Relaxed structures from a DFT study of interstitial H at the asymmetric 70° grain boundary (10 -6 -4 1)/(8 -6 -2 -9) in hcp Ru

They can include metastable forms and reference structures, such as a clean host or a free molecule. Learned potentials proposed many of the starting structures, and made any amorphous part.

The boundary with its guests taken out again (Ru236), relaxed in r2SCAN:
236
Lattice="9.7382 0 -0.0005 4.1066 10.3436 -0.0019 1.8864 -5.0362 32.1954" pbc="T T T"
Ru 10.279 10.177 0.026
Ru 6.545 8.134 0.322
Ru 3.91 8.487 0.29
Ru 9.914 6.444 0.541
Ru 2.799 6.115 0.569
Ru 8.797 4.07 0.798
Ru 6.177 4.414 0.778
Ru 2.449 2.377 1.019
Ru 5.062 2.043 1.08
Ru 1.319 0.011 1.343
Ru 8.416 0.346 1.312
Ru 8.787 8.667 1.613
Ru 11.403 8.318 1.674
Ru 7.656 6.282 1.924
Ru 5.03 6.625 1.887
Ru 3.935 4.25 2.137
Ru 11.056 4.585 2.091
Ru 9.94 2.193 2.389
Ru 7.308 2.55 2.404
Ru 6.167 0.195 2.701
Ru 3.553 0.506 2.662
Ru 3.913 8.855 2.924
Ru 6.504 8.492 2.984
Ru 9.933 6.8 3.242
Ru 12.533 6.493 3.277
Ru 8.821 4.405 3.435
Ru 6.181 4.758 3.483
Ru 5.058 2.386 3.74
Ru 2.451 2.702 3.716
Ru 8.394 0.7 3.944
Ru 1.337 0.348 4.004
Ru 8.847 9 4.227
Ru 11.422 8.708 4.414
Ru 7.618 6.651 4.538
Ru 5.02 7.045 4.638
Ru 3.937 4.628 4.747
Ru 11.019 4.89 4.75
Ru 9.966 2.521 4.976
Ru 7.295 2.912 5.073
Ru 3.575 0.811 5.368
Ru 6.171 0.505 5.485
Ru 8.769 4.876 5.961
Ru 12.253 6.793 5.998
Ru 9.731 7.28 5.993
Ru 6.961 8.704 5.991
Ru 6.142 5.235 6.224
Ru 5.002 2.846 6.252
Ru 8.631 0.195 6.425
Ru 2.347 2.88 6.495
Ru 1.363 0.33 6.588
Ru 4.393 8.413 6.68
Ru 3.669 4.978 7.167
Ru 9.49 2.48 7.34
Ru 10.786 4.95 7.439
Ru 11.327 8.77 7.377
Ru 6.967 1.913 7.661
Ru 7.72 6.885 7.798
Ru 4.752 -1.061 8.001
Ru 7.949 4.323 8.139
Ru 4.213 1.544 8.151
Ru 5.142 6.583 8.465
Ru 6.207 8.96 8.531
Ru 5.485 3.932 8.578
Ru 1.652 1.341 8.782
Ru 12.168 6.315 9.001
Ru 2.76 3.616 9.065
Ru 8.801 0.895 9.23
Ru 13.315 8.62 9.246
Ru 9.536 5.89 9.521
Ru 6.158 0.497 9.702
Ru 9.948 3.281 9.669
Ru 10.674 8.295 9.795
Ru 6.908 5.531 10.094
Ru 7.297 2.826 10.155
Ru 3.553 0.11 10.271
Ru 8.045 7.897 10.268
Ru 4.673 2.486 10.643
Ru 4.302 5.162 10.573
Ru 10.683 -0.212 10.81
Ru 5.43 7.545 10.879
Ru 11.443 4.809 11.145
Ru 11.815 2.147 11.23
Ru 8.048 -0.588 11.372
Ru 12.55 7.174 11.43
Ru 9.182 1.772 11.718
Ru 8.803 4.423 11.673
Ru 5.417 -0.952 11.903
Ru 9.921 6.798 11.956
Ru 6.543 1.403 12.234
Ru 6.178 4.039 12.207
Ru 2.818 -1.313 12.434
Ru 7.305 6.431 12.5
Ru 3.567 3.675 12.734
Ru 3.937 1.049 12.777
Ru 9.931 -1.672 12.994
Ru 4.682 6.06 13.027
Ru 11.05 0.684 13.311
Ru 10.67 3.308 13.272
Ru 7.31 -2.042 13.528
Ru 11.796 5.685 13.577
Ru 8.429 0.31 13.846
Ru 8.047 2.929 13.796
Ru 9.175 5.319 14.111
Ru 8.798 7.93 14.064
Ru 5.431 2.567 14.338
Ru 5.808 -0.053 14.379
Ru 6.552 4.949 14.645
Ru 6.173 7.564 14.599
Ru 3.186 -0.423 14.912
Ru 2.811 2.2 14.872
Ru 13.293 7.189 15.134
Ru 3.932 4.576 15.182
Ru 9.924 1.831 15.409
Ru 10.302 -0.781 15.455
Ru 11.047 4.209 15.716
Ru 10.669 6.824 15.672
Ru 7.305 1.465 15.949
Ru 7.682 -1.154 15.991
Ru 8.425 3.837 16.246
Ru 8.048 6.456 16.203
Ru 5.061 -1.522 16.522
Ru 4.683 1.093 16.479
Ru 5.428 6.083 16.74
Ru 5.805 3.471 16.786
Ru 11.798 0.726 17.013
Ru 2.436 -1.887 17.061
Ru 12.918 3.102 17.322
Ru 12.544 5.725 17.283
Ru 9.178 0.353 17.55
Ru 9.556 -2.262 17.595
Ru 9.922 5.355 17.816
Ru 10.298 2.735 17.856
Ru 6.931 -2.628 18.131
Ru 6.555 -0.017 18.083
Ru 7.3 4.992 18.349
Ru 7.683 2.373 18.398
Ru 3.933 -0.383 18.618
Ru 8.419 7.345 18.667
Ru 5.06 1.994 18.923
Ru 4.68 4.618 18.883
Ru 11.048 -0.758 19.168
Ru 5.798 6.974 19.201
Ru 11.792 4.253 19.417
Ru 12.163 1.627 19.46
Ru 8.425 -1.129 19.695
Ru 12.912 6.615 19.76
Ru 9.552 1.263 19.988
Ru 9.187 3.899 19.961
Ru 5.809 -1.496 20.238
Ru 10.312 6.254 20.292
Ru 6.927 0.88 20.522
Ru 6.548 3.53 20.477
Ru 3.18 -1.872 20.765
Ru 7.682 5.89 20.823
Ru 4.286 0.493 21.049
Ru 3.914 3.155 20.965
Ru 10.3 -2.243 21.316
Ru 5.047 5.514 21.384
Ru 11.427 0.14 21.621
Ru 11.056 2.816 21.551
Ru 7.685 -2.595 21.926
Ru 12.177 5.192 21.924
Ru 8.432 2.477 22.039
Ru 8.821 -0.229 22.1
Ru 5.055 -2.993 22.4
Ru 5.782 2.021 22.526
Ru 9.572 4.805 22.492
Ru 6.193 -0.588 22.674
Ru 2.414 -3.318 22.949
Ru 6.929 4.407 22.965
Ru 12.969 1.686 23.13
Ru 3.561 -1.013 23.194
Ru 14.077 3.961 23.412
Ru 10.244 1.37 23.616
Ru 9.522 -3.658 23.664
Ru 10.588 -1.281 23.73
Ru 11.516 3.758 24.043
Ru 7.781 0.979 24.055
Ru 10.977 6.363 24.193
Ru 8.01 -1.583 24.397
Ru 8.763 3.389 24.533
Ru 4.402 -3.468 24.818
Ru 4.943 0.352 24.756
Ru 6.239 2.822 24.854
Ru 12.061 0.324 25.027
Ru 11.336 -3.111 25.515
Ru 14.367 4.972 25.607
Ru 13.382 2.423 25.7
Ru 7.099 5.107 25.77
Ru 10.727 2.456 25.942
Ru 9.588 0.067 25.97
Ru 8.768 -3.402 26.204
Ru 5.999 -1.978 26.202
Ru 3.477 -1.491 26.197
Ru 6.961 0.426 26.234
Ru 9.558 4.797 26.71
Ru 12.154 4.491 26.827
Ru 8.435 2.39 27.121
Ru 5.763 2.781 27.219
Ru 4.711 0.413 27.444
Ru 11.792 0.675 27.448
Ru 10.709 -1.742 27.557
Ru 8.112 -1.349 27.657
Ru 4.307 -3.406 27.781
Ru 6.883 -3.698 27.967
Ru 14.393 4.954 28.191
Ru 7.336 4.603 28.251
Ru 13.279 2.6 28.479
Ru 10.672 2.916 28.454
Ru 9.548 0.544 28.711
Ru 6.908 0.897 28.759
Ru 3.196 -1.191 28.918
Ru 5.796 -1.498 28.953
Ru 9.225 -3.19 29.211
Ru 11.816 -3.553 29.271
Ru 12.177 4.796 29.533
Ru 9.563 5.107 29.493
Ru 8.422 2.752 29.79
Ru 5.789 3.109 29.806
Ru 4.674 0.717 30.103
Ru 11.794 1.052 30.058
Ru 10.699 -1.323 30.308
Ru 8.073 -0.98 30.271
Ru 4.326 -3.016 30.521
Ru 6.943 -3.365 30.582
Ru 7.314 4.956 30.882
Ru 14.411 5.291 30.852
Ru 10.667 3.259 31.115
Ru 13.281 2.925 31.175
Ru 9.553 0.888 31.417
Ru 6.933 1.232 31.397
Ru 12.931 -0.813 31.625
Ru 5.816 -1.142 31.653
Ru 11.819 -3.185 31.905
Ru 9.185 -2.832 31.873
Ru 5.451 -4.875 32.168
